Relaxed structures from a DFT study of an adlayer of atomic Ta on Al-terminated Al3Ta(110)

They can include metastable forms and reference structures, such as a clean host or a free molecule. Learned potentials proposed many of the starting structures, and made any amorphous part.

A slab (66 Al and 19 Ta atoms), relaxed in rev-vdW-DF2 with the first 48 atoms held:
85
Lattice="10.8783 0 0 -2.7196 12.8247 0 0 0 25" pbc="T T F"
Al 1.36 2.138 6
Al 4.079 2.138 6
Al 6.799 2.138 6
Al 9.518 2.138 6
Al -1.36 6.412 6
Al 1.36 6.412 6
Al 4.079 6.412 6
Al 6.799 6.412 6
Al -1.36 10.687 6
Al 1.36 10.687 6
Al 4.079 10.687 6
Al 6.799 10.687 6
Al 0 0 7.36
Ta 2.72 0 7.36
Al 5.439 0 7.36
Ta 8.159 0 7.36
Ta 0 4.275 7.36
Al 2.72 4.275 7.36
Ta 5.439 4.275 7.36
Al 8.159 4.275 7.36
Al 0 8.55 7.36
Ta 2.72 8.55 7.36
Al 5.439 8.55 7.36
Ta 8.159 8.55 7.36
Al 1.36 2.138 8.72
Al 4.079 2.138 8.72
Al 6.799 2.138 8.72
Al 9.518 2.138 8.72
Al -1.36 6.412 8.72
Al 1.36 6.412 8.72
Al 4.079 6.412 8.72
Al 6.799 6.412 8.72
Al -1.36 10.687 8.72
Al 1.36 10.687 8.72
Al 4.079 10.687 8.72
Al 6.799 10.687 8.72
Ta 0 0 10.079
Al 2.72 0 10.079
Ta 5.439 0 10.079
Al 8.159 0 10.079
Al 0 4.275 10.079
Ta 2.72 4.275 10.079
Al 5.439 4.275 10.079
Ta 8.159 4.275 10.079
Ta 0 8.55 10.079
Al 2.72 8.55 10.079
Ta 5.439 8.55 10.079
Al 8.159 8.55 10.079
Al 1.357 2.142 11.413
Al 4.078 2.137 11.413
Al 6.799 2.133 11.413
Al 9.517 2.138 11.414
Al 6.8 6.411 11.413
Al 9.516 6.411 11.413
Al -1.362 10.689 11.414
Al 6.8 10.688 11.411
Al 1.349 6.406 11.454
Al 4.088 6.404 11.456
Al 1.35 10.695 11.456
Al 4.088 10.694 11.454
Ta 2.72 8.55 12.631
Ta 2.709 0.006 12.788
Ta -0.011 4.282 12.785
Ta 5.447 4.269 12.788
Ta 8.158 8.55 12.792
Ta 5.448 12.817 12.784
Al -0.002 0.012 12.997
Al 2.718 4.285 12.971
Al 8.158 4.263 12.997
Al 5.418 8.546 13.037
Al 0.021 8.553 13.037
Al 2.719 12.815 12.971
Al 1.354 2.14 14.057
Al 4.079 2.139 14.059
Al 6.803 2.133 14.056
Al 9.518 2.137 14.051
Al 6.803 6.399 14.064
Al 9.51 6.404 14.065
Al -1.366 10.7 14.067
Al 6.805 10.697 14.062
Al 1.363 6.34 14.249
Al 4.076 6.334 14.259
Al 1.362 10.765 14.258
Al 4.075 10.761 14.251
Ta 2.719 8.55 15.125

A slab (66 Al and 19 Ta atoms, net moment 0.6 μB), relaxed in rev-vdW-DF2 with the first 48 atoms held:
85
Lattice="10.8783 0 0 -2.7196 12.8247 0 0 0 25" pbc="T T F"
Al 1.36 2.138 6
Al 4.079 2.138 6
Al 6.799 2.138 6
Al 9.518 2.138 6
Al -1.36 6.412 6
Al 1.36 6.412 6
Al 4.079 6.412 6
Al 6.799 6.412 6
Al -1.36 10.687 6
Al 1.36 10.687 6
Al 4.079 10.687 6
Al 6.799 10.687 6
Al 0 0 7.36
Ta 2.72 0 7.36
Al 5.439 0 7.36
Ta 8.159 0 7.36
Ta 0 4.275 7.36
Al 2.72 4.275 7.36
Ta 5.439 4.275 7.36
Al 8.159 4.275 7.36
Al 0 8.55 7.36
Ta 2.72 8.55 7.36
Al 5.439 8.55 7.36
Ta 8.159 8.55 7.36
Al 1.36 2.138 8.72
Al 4.079 2.138 8.72
Al 6.799 2.138 8.72
Al 9.518 2.138 8.72
Al -1.36 6.412 8.72
Al 1.36 6.412 8.72
Al 4.079 6.412 8.72
Al 6.799 6.412 8.72
Al -1.36 10.687 8.72
Al 1.36 10.687 8.72
Al 4.079 10.687 8.72
Al 6.799 10.687 8.72
Ta 0 0 10.079
Al 2.72 0 10.079
Ta 5.439 0 10.079
Al 8.159 0 10.079
Al 0 4.275 10.079
Ta 2.72 4.275 10.079
Al 5.439 4.275 10.079
Ta 8.159 4.275 10.079
Ta 0 8.55 10.079
Al 2.72 8.55 10.079
Ta 5.439 8.55 10.079
Al 8.159 8.55 10.079
Al 1.362 2.143 11.407
Al 4.077 2.143 11.407
Al 6.787 2.124 11.445
Al 9.53 2.123 11.448
Al -1.349 6.426 11.446
Al 1.362 6.407 11.407
Al 4.076 6.407 11.407
Al 6.787 6.427 11.448
Al -1.365 10.683 11.415
Al 1.359 10.687 11.41
Al 4.084 10.691 11.415
Al 6.799 10.687 11.418
Al 8.159 4.275 12.714
Ta 0.026 4.276 12.783
Ta 5.414 4.274 12.783
Ta 2.718 8.557 12.794
Ta 8.159 8.553 12.796
Ta 0.001 12.817 12.795
Ta 5.439 12.822 12.796
Al -0.005 0.021 13.013
Al 5.445 0.021 13.013
Al 2.72 4.274 13.021
Al -0.006 8.528 13.013
Al 5.444 8.528 13.012
Al 1.373 2.14 14.04
Al 4.064 2.14 14.04
Al 1.375 6.41 14.039
Al 4.066 6.408 14.041
Al -1.364 10.682 14.049
Al 1.36 10.687 14.046
Al 4.083 10.692 14.05
Al 6.799 10.687 14.055
Al 6.818 2.199 14.164
Al 9.504 2.2 14.168
Al 6.814 6.351 14.167
Al 9.5 6.351 14.165
Ta 8.158 4.275 15.257

A slab (66 Al and 22 Ta atoms), relaxed in rev-vdW-DF2 with the first 48 atoms held:
88
Lattice="10.8783 0 0 -2.7196 12.8247 0 0 0 25" pbc="T T F"
Al 1.36 2.138 6
Al 4.079 2.138 6
Al 6.799 2.138 6
Al 9.518 2.138 6
Al -1.36 6.412 6
Al 1.36 6.412 6
Al 4.079 6.412 6
Al 6.799 6.412 6
Al -1.36 10.687 6
Al 1.36 10.687 6
Al 4.079 10.687 6
Al 6.799 10.687 6
Al 0 0 7.36
Ta 2.72 0 7.36
Al 5.439 0 7.36
Ta 8.159 0 7.36
Ta 0 4.275 7.36
Al 2.72 4.275 7.36
Ta 5.439 4.275 7.36
Al 8.159 4.275 7.36
Al 0 8.55 7.36
Ta 2.72 8.55 7.36
Al 5.439 8.55 7.36
Ta 8.159 8.55 7.36
Al 1.36 2.138 8.72
Al 4.079 2.138 8.72
Al 6.799 2.138 8.72
Al 9.518 2.138 8.72
Al -1.36 6.412 8.72
Al 1.36 6.412 8.72
Al 4.079 6.412 8.72
Al 6.799 6.412 8.72
Al -1.36 10.687 8.72
Al 1.36 10.687 8.72
Al 4.079 10.687 8.72
Al 6.799 10.687 8.72
Ta 0 0 10.079
Al 2.72 0 10.079
Ta 5.439 0 10.079
Al 8.159 0 10.079
Al 0 4.275 10.079
Ta 2.72 4.275 10.079
Al 5.439 4.275 10.079
Ta 8.159 4.275 10.079
Ta 0 8.55 10.079
Al 2.72 8.55 10.079
Ta 5.439 8.55 10.079
Al 8.159 8.55 10.079
Al -1.36 10.687 11.412
Al 1.36 10.688 11.412
Al 4.079 10.687 11.412
Al 6.799 10.687 11.412
Al 1.352 2.121 11.46
Al 4.087 2.12 11.462
Al 6.791 2.121 11.46
Al 9.526 2.12 11.461
Al -1.353 6.429 11.46
Al 1.352 6.429 11.461
Al 4.087 6.429 11.46
Al 6.791 6.429 11.461
Al 2.719 4.275 12.684
Al 8.159 4.275 12.684
Ta 0 4.275 12.82
Ta 5.438 4.275 12.819
Ta 2.719 8.561 12.774
Ta 8.159 8.561 12.774
Ta -0.001 12.814 12.774
Ta 5.438 12.814 12.774
Al 0 0.022 13.005
Al 5.439 0.022 13.005
Al -0.001 8.528 13.005
Al 5.439 8.528 13.005
Al -1.361 10.687 14.042
Al 1.359 10.688 14.043
Al 4.078 10.687 14.042
Al 6.798 10.687 14.043
Al 1.38 2.104 14.249
Al 6.819 2.104 14.249
Al 4.057 6.445 14.248
Al 9.496 6.445 14.248
Al 4.057 2.104 14.25
Al 9.497 2.104 14.251
Al 1.38 6.447 14.251
Al 6.819 6.446 14.251
Ta 2.717 4.275 15.227
Ta 8.157 4.275 15.227
Ta -0.001 4.275 15.504
Ta 5.438 4.275 15.504

A slab (66 Al and 22 Ta atoms), relaxed in rev-vdW-DF2 with the first 48 atoms held:
88
Lattice="10.8783 0 0 -2.7196 12.8247 0 0 0 25" pbc="T T F"
Al 1.36 2.138 6
Al 4.079 2.138 6
Al 6.799 2.138 6
Al 9.518 2.138 6
Al -1.36 6.412 6
Al 1.36 6.412 6
Al 4.079 6.412 6
Al 6.799 6.412 6
Al -1.36 10.687 6
Al 1.36 10.687 6
Al 4.079 10.687 6
Al 6.799 10.687 6
Al 0 0 7.36
Ta 2.72 0 7.36
Al 5.439 0 7.36
Ta 8.159 0 7.36
Ta 0 4.275 7.36
Al 2.72 4.275 7.36
Ta 5.439 4.275 7.36
Al 8.159 4.275 7.36
Al 0 8.55 7.36
Ta 2.72 8.55 7.36
Al 5.439 8.55 7.36
Ta 8.159 8.55 7.36
Al 1.36 2.138 8.72
Al 4.079 2.138 8.72
Al 6.799 2.138 8.72
Al 9.518 2.138 8.72
Al -1.36 6.412 8.72
Al 1.36 6.412 8.72
Al 4.079 6.412 8.72
Al 6.799 6.412 8.72
Al -1.36 10.687 8.72
Al 1.36 10.687 8.72
Al 4.079 10.687 8.72
Al 6.799 10.687 8.72
Ta 0 0 10.079
Al 2.72 0 10.079
Ta 5.439 0 10.079
Al 8.159 0 10.079
Al 0 4.275 10.079
Ta 2.72 4.275 10.079
Al 5.439 4.275 10.079
Ta 8.159 4.275 10.079
Ta 0 8.55 10.079
Al 2.72 8.55 10.079
Ta 5.439 8.55 10.079
Al 8.159 8.55 10.079
Al 4.086 6.414 11.298
Al 1.339 2.13 11.412
Al 6.788 2.128 11.446
Al 9.499 2.123 11.421
Al -1.341 6.419 11.4
Al 6.826 6.411 11.446
Al -1.36 10.679 11.421
Al 6.8 10.699 11.443
Al 4.069 2.123 11.476
Al 1.367 6.398 11.502
Al 1.349 10.7 11.459
Al 4.076 10.719 11.479
Ta 5.412 4.318 12.705
Ta 2.73 8.583 12.697
Ta 2.665 0.023 12.789
Ta 8.125 0.001 12.801
Ta -0.04 4.261 12.779
Ta 8.185 8.546 12.79
Al 5.468 8.551 12.79
Al 5.413 0.019 13.034
Al 2.682 4.153 13.01
Al 8.124 4.256 12.959
Al 8.106 12.8 13.021
Al 0.029 8.538 13.119
Al 3.853 6.437 13.791
Al 9.471 6.395 14.042
Al 1.286 2.106 14.081
Al 9.446 2.129 14.07
Al 6.698 10.629 14.144
Al -1.399 10.69 14.074
Al 6.714 2.182 14.165
Al 6.767 6.481 14.209
Al 1.284 10.83 14.227
Al 4.018 2.105 14.342
Al 4.013 10.669 14.327
Al 1.221 6.138 14.41
Ta 5.02 4.658 15.272
Ta 2.302 8.487 15.312
Ta 4.93 8.188 15.398
Ta 3.252 6.274 16.381

A slab (66 Al and 24 Ta atoms), relaxed in rev-vdW-DF2 with the first 48 atoms held:
90
Lattice="10.8783 0 0 -2.7196 12.8247 0 0 0 25" pbc="T T F"
Al 1.36 2.138 6
Al 4.079 2.138 6
Al 6.799 2.138 6
Al 9.518 2.138 6
Al -1.36 6.412 6
Al 1.36 6.412 6
Al 4.079 6.412 6
Al 6.799 6.412 6
Al -1.36 10.687 6
Al 1.36 10.687 6
Al 4.079 10.687 6
Al 6.799 10.687 6
Al 0 0 7.36
Ta 2.72 0 7.36
Al 5.439 0 7.36
Ta 8.159 0 7.36
Ta 0 4.275 7.36
Al 2.72 4.275 7.36
Ta 5.439 4.275 7.36
Al 8.159 4.275 7.36
Al 0 8.55 7.36
Ta 2.72 8.55 7.36
Al 5.439 8.55 7.36
Ta 8.159 8.55 7.36
Al 1.36 2.138 8.72
Al 4.079 2.138 8.72
Al 6.799 2.138 8.72
Al 9.518 2.138 8.72
Al -1.36 6.412 8.72
Al 1.36 6.412 8.72
Al 4.079 6.412 8.72
Al 6.799 6.412 8.72
Al -1.36 10.687 8.72
Al 1.36 10.687 8.72
Al 4.079 10.687 8.72
Al 6.799 10.687 8.72
Ta 0 0 10.079
Al 2.72 0 10.079
Ta 5.439 0 10.079
Al 8.159 0 10.079
Al 0 4.275 10.079
Ta 2.72 4.275 10.079
Al 5.439 4.275 10.079
Ta 8.159 4.275 10.079
Ta 0 8.55 10.079
Al 2.72 8.55 10.079
Ta 5.439 8.55 10.079
Al 8.159 8.55 10.079
Al -1.351 6.408 11.435
Al 6.788 6.431 11.445
Al 1.367 10.705 11.444
Al 4.083 10.689 11.41
Al 1.348 2.12 11.459
Al 4.081 2.116 11.462
Al 6.779 2.114 11.459
Al 9.518 2.117 11.467
Al 1.371 6.419 11.456
Al 4.096 6.431 11.455
Al -1.364 10.706 11.468
Al 6.798 10.682 11.469
Al 8.156 4.239 12.695
Al 2.723 4.271 12.683
Ta 2.694 0.011 12.764
Ta 0.003 4.283 12.826
Ta 5.439 4.281 12.835
Ta 8.188 8.534 12.8
Al 0.061 8.553 12.759
Ta 2.76 8.559 12.755
Ta 5.414 12.821 12.77
Al 5.4 -0.001 13.023
Al 10.857 0.026 12.998
Al 5.448 8.571 13.018
Al 1.264 10.625 14.146
Al 4.047 10.69 14.05
Al 6.74 6.397 14.199
Al 9.44 6.368 14.175
Al 1.322 6.498 14.239
Al 4.017 6.454 14.243
Al 6.751 10.79 14.232
Al 1.345 2.11 14.257
Al 4.02 2.101 14.255
Al 6.782 2.082 14.258
Al 9.463 2.113 14.287
Al -1.397 10.792 14.293
Ta 2.666 4.288 15.224
Ta 8.038 4.269 15.251
Ta -0.368 8.541 15.321
Ta 8.003 8.627 15.429
Ta -0.035 4.32 15.508
Ta 5.382 4.255 15.536

A slab (66 Al and 24 Ta atoms, net moment 0.3 μB), relaxed in rev-vdW-DF2 with the first 48 atoms held:
90
Lattice="10.8783 0 0 -2.7196 12.8247 0 0 0 25" pbc="T T F"
Al 1.36 2.138 6
Al 4.079 2.138 6
Al 6.799 2.138 6
Al 9.518 2.138 6
Al -1.36 6.412 6
Al 1.36 6.412 6
Al 4.079 6.412 6
Al 6.799 6.412 6
Al -1.36 10.687 6
Al 1.36 10.687 6
Al 4.079 10.687 6
Al 6.799 10.687 6
Al 0 0 7.36
Ta 2.72 0 7.36
Al 5.439 0 7.36
Ta 8.159 0 7.36
Ta 0 4.275 7.36
Al 2.72 4.275 7.36
Ta 5.439 4.275 7.36
Al 8.159 4.275 7.36
Al 0 8.55 7.36
Ta 2.72 8.55 7.36
Al 5.439 8.55 7.36
Ta 8.159 8.55 7.36
Al 1.36 2.138 8.72
Al 4.079 2.138 8.72
Al 6.799 2.138 8.72
Al 9.518 2.138 8.72
Al -1.36 6.412 8.72
Al 1.36 6.412 8.72
Al 4.079 6.412 8.72
Al 6.799 6.412 8.72
Al -1.36 10.687 8.72
Al 1.36 10.687 8.72
Al 4.079 10.687 8.72
Al 6.799 10.687 8.72
Ta 0 0 10.079
Al 2.72 0 10.079
Ta 5.439 0 10.079
Al 8.159 0 10.079
Al 0 4.275 10.079
Ta 2.72 4.275 10.079
Al 5.439 4.275 10.079
Ta 8.159 4.275 10.079
Ta 0 8.55 10.079
Al 2.72 8.55 10.079
Ta 5.439 8.55 10.079
Al 8.159 8.55 10.079
Al 6.793 6.416 11.402
Al 1.36 10.693 11.415
Al 4.073 10.688 11.418
Al 1.349 2.127 11.469
Al 4.078 2.123 11.461
Al 6.787 2.123 11.457
Al 9.521 2.124 11.458
Al -1.346 6.417 11.469
Al 1.356 6.421 11.459
Al 4.084 6.436 11.468
Al -1.358 10.693 11.464
Al 6.792 10.707 11.469
Al 2.721 4.269 12.714
Al 8.164 4.277 12.672
Ta 8.156 8.531 12.675
Ta 8.13 0.017 12.767
Ta 5.447 4.289 12.799
Ta 2.712 8.563 12.78
Ta -0.014 12.818 12.771
Ta -0.012 4.284 12.864
Al 5.41 0.042 13.005
Al 10.871 0.008 12.973
Al -0.001 8.547 12.985
Al 5.434 8.623 13.077
Al 6.762 6.345 14.083
Al 1.324 10.705 14.058
Al 4.027 10.722 14.076
Al 9.505 2.05 14.24
Al 1.357 6.45 14.236
Al -1.417 10.718 14.234
Al 1.363 2.08 14.268
Al 4.028 2.127 14.269
Al 6.765 2.069 14.265
Al 4.001 6.438 14.279
Al 6.705 10.923 14.324
Al 9.473 6.492 14.35
Ta 8.178 4.216 15.244
Ta 7.77 8.581 15.196
Ta 2.623 4.265 15.279
Ta 5.444 4.296 15.487
Ta -0.006 4.254 15.569
Ta 7.742 6.332 16.551

A slab (66 Al and 24 Ta atoms), relaxed in rev-vdW-DF2 with the first 48 atoms held:
90
Lattice="10.8783 0 0 -2.7196 12.8247 0 0 0 25" pbc="T T F"
Al 1.36 2.138 6
Al 4.079 2.138 6
Al 6.799 2.138 6
Al 9.518 2.138 6
Al -1.36 6.412 6
Al 1.36 6.412 6
Al 4.079 6.412 6
Al 6.799 6.412 6
Al -1.36 10.687 6
Al 1.36 10.687 6
Al 4.079 10.687 6
Al 6.799 10.687 6
Al 0 0 7.36
Ta 2.72 0 7.36
Al 5.439 0 7.36
Ta 8.159 0 7.36
Ta 0 4.275 7.36
Al 2.72 4.275 7.36
Ta 5.439 4.275 7.36
Al 8.159 4.275 7.36
Al 0 8.55 7.36
Ta 2.72 8.55 7.36
Al 5.439 8.55 7.36
Ta 8.159 8.55 7.36
Al 1.36 2.138 8.72
Al 4.079 2.138 8.72
Al 6.799 2.138 8.72
Al 9.518 2.138 8.72
Al -1.36 6.412 8.72
Al 1.36 6.412 8.72
Al 4.079 6.412 8.72
Al 6.799 6.412 8.72
Al -1.36 10.687 8.72
Al 1.36 10.687 8.72
Al 4.079 10.687 8.72
Al 6.799 10.687 8.72
Ta 0 0 10.079
Al 2.72 0 10.079
Ta 5.439 0 10.079
Al 8.159 0 10.079
Al 0 4.275 10.079
Ta 2.72 4.275 10.079
Al 5.439 4.275 10.079
Ta 8.159 4.275 10.079
Ta 0 8.55 10.079
Al 2.72 8.55 10.079
Ta 5.439 8.55 10.079
Al 8.159 8.55 10.079
Al 6.792 6.416 11.403
Al 1.359 10.693 11.415
Al 4.072 10.688 11.418
Al 1.348 2.126 11.469
Al 4.077 2.123 11.461
Al 6.786 2.123 11.457
Al 9.52 2.124 11.458
Al -1.346 6.417 11.469
Al 1.355 6.421 11.459
Al 4.083 6.436 11.467
Al -1.359 10.693 11.464
Al 6.791 10.706 11.469
Al 2.72 4.269 12.713
Al 8.163 4.278 12.672
Ta 8.154 8.531 12.675
Ta 8.128 0.016 12.767
Ta 5.446 4.289 12.8
Ta 2.711 8.563 12.78
Ta -0.016 12.818 12.771
Ta -0.013 4.285 12.865
Al 5.408 0.042 13.005
Al 10.869 0.008 12.973
Al -0.003 8.549 12.986
Al 5.432 8.622 13.078
Al 6.759 6.347 14.087
Al 1.323 10.705 14.058
Al 4.025 10.722 14.075
Al 9.502 2.05 14.239
Al 1.354 6.451 14.237
Al -1.418 10.72 14.235
Al 1.36 2.079 14.268
Al 4.024 2.127 14.269
Al 6.763 2.068 14.265
Al 3.999 6.438 14.278
Al 9.471 6.489 14.346
Al 6.704 10.921 14.323
Ta 8.172 4.215 15.244
Ta 7.777 8.582 15.196
Ta 2.616 4.265 15.277
Ta 5.44 4.296 15.487
Ta -0.011 4.255 15.57
Ta 7.751 6.332 16.552

A slab (66 Al and 24 Ta atoms), relaxed in rev-vdW-DF2 with the first 48 atoms held:
90
Lattice="10.8783 0 0 -2.7196 12.8247 0 0 0 25" pbc="T T F"
Al 1.36 2.138 6
Al 4.079 2.138 6
Al 6.799 2.138 6
Al 9.518 2.138 6
Al -1.36 6.412 6
Al 1.36 6.412 6
Al 4.079 6.412 6
Al 6.799 6.412 6
Al -1.36 10.687 6
Al 1.36 10.687 6
Al 4.079 10.687 6
Al 6.799 10.687 6
Al 0 0 7.36
Ta 2.72 0 7.36
Al 5.439 0 7.36
Ta 8.159 0 7.36
Ta 0 4.275 7.36
Al 2.72 4.275 7.36
Ta 5.439 4.275 7.36
Al 8.159 4.275 7.36
Al 0 8.55 7.36
Ta 2.72 8.55 7.36
Al 5.439 8.55 7.36
Ta 8.159 8.55 7.36
Al 1.36 2.138 8.72
Al 4.079 2.138 8.72
Al 6.799 2.138 8.72
Al 9.518 2.138 8.72
Al -1.36 6.412 8.72
Al 1.36 6.412 8.72
Al 4.079 6.412 8.72
Al 6.799 6.412 8.72
Al -1.36 10.687 8.72
Al 1.36 10.687 8.72
Al 4.079 10.687 8.72
Al 6.799 10.687 8.72
Ta 0 0 10.079
Al 2.72 0 10.079
Ta 5.439 0 10.079
Al 8.159 0 10.079
Al 0 4.275 10.079
Ta 2.72 4.275 10.079
Al 5.439 4.275 10.079
Ta 8.159 4.275 10.079
Ta 0 8.55 10.079
Al 2.72 8.55 10.079
Ta 5.439 8.55 10.079
Al 8.159 8.55 10.079
Al 1.382 2.147 11.41
Al 4.078 2.147 11.436
Al 1.354 6.417 11.415
Al 4.07 6.396 11.438
Al 1.342 10.674 11.431
Al 6.801 10.699 11.363
Al 6.802 2.148 11.466
Al 9.522 2.147 11.463
Al -1.359 6.415 11.458
Al 6.801 6.402 11.471
Al -1.347 10.674 11.485
Al 4.069 10.691 11.477
Al 0.044 0.032 12.715
Al 5.406 0.002 12.732
Ta 8.159 0.013 12.821
Ta 0.037 4.257 12.759
Ta 5.456 4.277 12.779
Ta 2.696 8.539 12.787
Al 5.406 8.556 12.798
Ta 8.145 8.552 12.775
Ta -0.001 12.811 12.779
Al 8.168 4.237 12.973
Al 2.762 4.264 13.013
Al -0.012 8.539 13.105
Al 6.817 10.778 13.936
Al 1.348 2.127 14.078
Al 4.147 2.091 14.132
Al 1.41 6.39 14.063
Al 4.185 6.454 14.117
Al 1.434 10.737 14.123
Al -1.263 6.175 14.217
Al 6.801 2.168 14.286
Al 9.528 2.205 14.268
Al 6.871 6.336 14.294
Al 4.097 10.607 14.303
Al -1.325 10.789 14.378
Ta 10.786 0.043 15.311
Ta 2.879 12.815 15.295
Ta 8.59 8.371 15.38
Ta 6 8.709 15.401
Ta 5.463 12.776 15.558
Ta 7.484 10.633 16.461

A slab (66 Al and 28 Ta atoms), relaxed in rev-vdW-DF2 with the first 48 atoms held:
94
Lattice="10.8783 0 0 -2.7196 12.8247 0 0 0 25" pbc="T T F"
Al 1.36 2.138 6
Al 4.079 2.138 6
Al 6.799 2.138 6
Al 9.518 2.138 6
Al -1.36 6.412 6
Al 1.36 6.412 6
Al 4.079 6.412 6
Al 6.799 6.412 6
Al -1.36 10.687 6
Al 1.36 10.687 6
Al 4.079 10.687 6
Al 6.799 10.687 6
Al 0 0 7.36
Ta 2.72 0 7.36
Al 5.439 0 7.36
Ta 8.159 0 7.36
Ta 0 4.275 7.36
Al 2.72 4.275 7.36
Ta 5.439 4.275 7.36
Al 8.159 4.275 7.36
Al 0 8.55 7.36
Ta 2.72 8.55 7.36
Al 5.439 8.55 7.36
Ta 8.159 8.55 7.36
Al 1.36 2.138 8.72
Al 4.079 2.138 8.72
Al 6.799 2.138 8.72
Al 9.518 2.138 8.72
Al -1.36 6.412 8.72
Al 1.36 6.412 8.72
Al 4.079 6.412 8.72
Al 6.799 6.412 8.72
Al -1.36 10.687 8.72
Al 1.36 10.687 8.72
Al 4.079 10.687 8.72
Al 6.799 10.687 8.72
Ta 0 0 10.079
Al 2.72 0 10.079
Ta 5.439 0 10.079
Al 8.159 0 10.079
Al 0 4.275 10.079
Ta 2.72 4.275 10.079
Al 5.439 4.275 10.079
Ta 8.159 4.275 10.079
Ta 0 8.55 10.079
Al 2.72 8.55 10.079
Ta 5.439 8.55 10.079
Al 8.159 8.55 10.079
Al 1.368 6.403 11.399
Al 4.092 6.425 11.412
Al 6.793 6.428 11.415
Al 9.519 6.402 11.406
Al 1.355 2.118 11.469
Al 4.086 2.115 11.485
Al 6.792 2.112 11.468
Al 9.522 2.112 11.47
Al -1.371 10.728 11.478
Al 1.365 10.724 11.483
Al 4.076 10.692 11.471
Al 6.797 10.698 11.478
Al 2.736 4.236 12.75
Al 8.177 4.244 12.723
Al -0.007 8.593 12.694
Ta 2.705 0.021 12.785
Ta 8.136 0.002 12.777
Ta 0.013 4.269 12.781
Ta 5.461 4.285 12.786
Ta 2.717 8.525 12.785
Ta 8.164 8.539 12.754
Al 10.868 0.013 13.027
Al 5.446 8.653 13.038
Al 5.41 0.006 13.072
Al 1.281 6.41 14.058
Al 4.064 6.361 14.095
Al 6.779 6.414 14.098
Al 9.469 6.394 14.085
Al 1.358 2.109 14.287
Al 4.021 2.135 14.344
Al 6.774 2.085 14.283
Al 9.474 2.079 14.306
Al -1.39 10.743 14.313
Al 1.322 10.697 14.327
Al 4.049 10.734 14.256
Al 6.755 10.824 14.32
Ta -0.092 8.48 15.28
Ta 8.079 4.323 15.361
Ta 2.597 4.463 15.387
Ta 7.963 8.505 15.432
Ta -0.035 4.293 15.55
Ta 5.428 4.343 15.5
Ta 2.684 8.302 15.458
Ta 6.952 6.288 16.79
Ta 1.295 6.437 16.907
Ta -1.287 6.53 16.868

A slab (66 Al and 28 Ta atoms), relaxed in rev-vdW-DF2 with the first 48 atoms held:
94
Lattice="10.8783 0 0 -2.7196 12.8247 0 0 0 25" pbc="T T F"
Al 1.36 2.138 6
Al 4.079 2.138 6
Al 6.799 2.138 6
Al 9.518 2.138 6
Al -1.36 6.412 6
Al 1.36 6.412 6
Al 4.079 6.412 6
Al 6.799 6.412 6
Al -1.36 10.687 6
Al 1.36 10.687 6
Al 4.079 10.687 6
Al 6.799 10.687 6
Al 0 0 7.36
Ta 2.72 0 7.36
Al 5.439 0 7.36
Ta 8.159 0 7.36
Ta 0 4.275 7.36
Al 2.72 4.275 7.36
Ta 5.439 4.275 7.36
Al 8.159 4.275 7.36
Al 0 8.55 7.36
Ta 2.72 8.55 7.36
Al 5.439 8.55 7.36
Ta 8.159 8.55 7.36
Al 1.36 2.138 8.72
Al 4.079 2.138 8.72
Al 6.799 2.138 8.72
Al 9.518 2.138 8.72
Al -1.36 6.412 8.72
Al 1.36 6.412 8.72
Al 4.079 6.412 8.72
Al 6.799 6.412 8.72
Al -1.36 10.687 8.72
Al 1.36 10.687 8.72
Al 4.079 10.687 8.72
Al 6.799 10.687 8.72
Ta 0 0 10.079
Al 2.72 0 10.079
Ta 5.439 0 10.079
Al 8.159 0 10.079
Al 0 4.275 10.079
Ta 2.72 4.275 10.079
Al 5.439 4.275 10.079
Ta 8.159 4.275 10.079
Ta 0 8.55 10.079
Al 2.72 8.55 10.079
Ta 5.439 8.55 10.079
Al 8.159 8.55 10.079
Al 1.36 2.12 11.424
Al 9.528 2.13 11.421
Al -1.357 6.403 11.392
Al 1.358 6.403 11.393
Al 4.098 6.427 11.446
Al 6.779 6.427 11.447
Al 4.08 2.116 11.474
Al 6.787 2.124 11.469
Al -1.367 10.713 11.48
Al 1.371 10.722 11.483
Al 4.088 10.691 11.464
Al 6.788 10.683 11.464
Al 2.711 4.222 12.717
Al 8.166 4.226 12.718
Ta 2.727 8.558 12.708
Ta 8.15 8.554 12.707
Ta 8.159 0.012 12.76
Ta 5.437 4.27 12.815
Al 0.001 8.629 12.817
Ta 0.002 12.814 12.792
Ta 0 4.28 12.884
Al 0.031 0.01 12.972
Al 5.41 0.065 12.995
Al 5.439 8.62 13.372
Al 1.442 6.463 13.997
Al 9.437 6.465 13.997
Al 1.39 2.103 14.124
Al 9.49 2.11 14.12
Al 4.044 6.296 14.18
Al 6.835 6.294 14.181
Al 4.057 2.116 14.327
Al 6.827 2.122 14.325
Al -1.352 10.641 14.338
Al 1.351 10.649 14.344
Al 4.079 10.989 14.287
Al 6.79 10.975 14.288
Ta 2.601 4.253 15.333
Ta 8.283 4.256 15.334
Ta 3.252 8.643 15.32
Ta 7.631 8.638 15.319
Ta 0.002 8.178 15.517
Ta 5.438 4.372 15.578
Ta 0 5.262 15.894
Ta 5.44 7.12 16.384
Ta 2.386 6.537 16.572
Ta 8.503 6.539 16.575
